Relaxed crystal structures

Er3Ni2Ga4 (P-6), relaxed in r2SCAN:
{"group": "P-6", "cell": {"a": 7.045, "c": 3.74}, "sites": [["Er", "3j", 0.0164, 0.4151, 0], ["Ni", "1a", 0, 0, 0], ["Ni", "1d", "1/3", "2/3", 0.5], ["Ga", "1f", "2/3", "1/3", 0.5], ["Ga", "3k", 0.0077, 0.7593, 0.5]]}

Er3Ni2Ga4 (C2/m), relaxed in r2SCAN:
{"group": "C2/m", "cell": {"a": 10.168, "b": 4.261, "c": 15.549, "beta": 104.76}, "sites": [["Er", "4i", 0.2713, 0, 0.2618], ["Er", "4i", 0.9433, 0, 0.5936], ["Er", "4i", 0.6147, 0, 0.9351], ["Ni", "4i", 0.7625, 0, 0.4039], ["Ni", "4i", 0.2971, 0, 0.8728], ["Ga", "4i", 0.0962, 0, 0.0763], ["Ga", "4i", 0.4229, 0, 0.7335], ["Ga", "4i", 0.9444, 0, 0.201], ["Ga", "4i", 0.6369, 0, 0.5412]]}

Er3RhZn2 (P-3m1), relaxed in r2SCAN:
{"group": "P-3m1", "cell": {"a": 4.871, "c": 6.009}, "sites": [["Er", "1a", 0, 0, 0], ["Er", "2d", "1/3", "2/3", 0.344], ["Rh", "1b", 0, 0, 0.5], ["Zn", "2d", "1/3", "2/3", 0.8473]]}

Pd2Ge (P-62m), relaxed in PBEsol:
{"group": "P-62m", "cell": {"a": 6.714, "c": 3.389}, "sites": [["Pd", "3f", 0.3898, 0, 0], ["Pd", "3g", 0.7287, 0, 0.5], ["Ge", "1a", 0, 0, 0], ["Ge", "2d", "1/3", "2/3", 0.5]]}

Rh3Cu2Sb (P-3m1), relaxed in r2SCAN:
{"group": "P-3m1", "cell": {"a": 4.285, "c": 5.282}, "sites": [["Rh", "1a", 0, 0, 0], ["Rh", "2d", "1/3", "2/3", 0.3367], ["Cu", "2d", "1/3", "2/3", 0.8563], ["Sb", "1b", 0, 0, 0.5]]}

Rh3Cu2Sb (P-62m), relaxed in r2SCAN:
{"group": "P-62m", "cell": {"a": 4.796, "c": 4.24}, "sites": [["Rh", "3g", 0.3398, 0, 0.5], ["Cu", "2c", "1/3", "2/3", 0], ["Sb", "1a", 0, 0, 0]]}
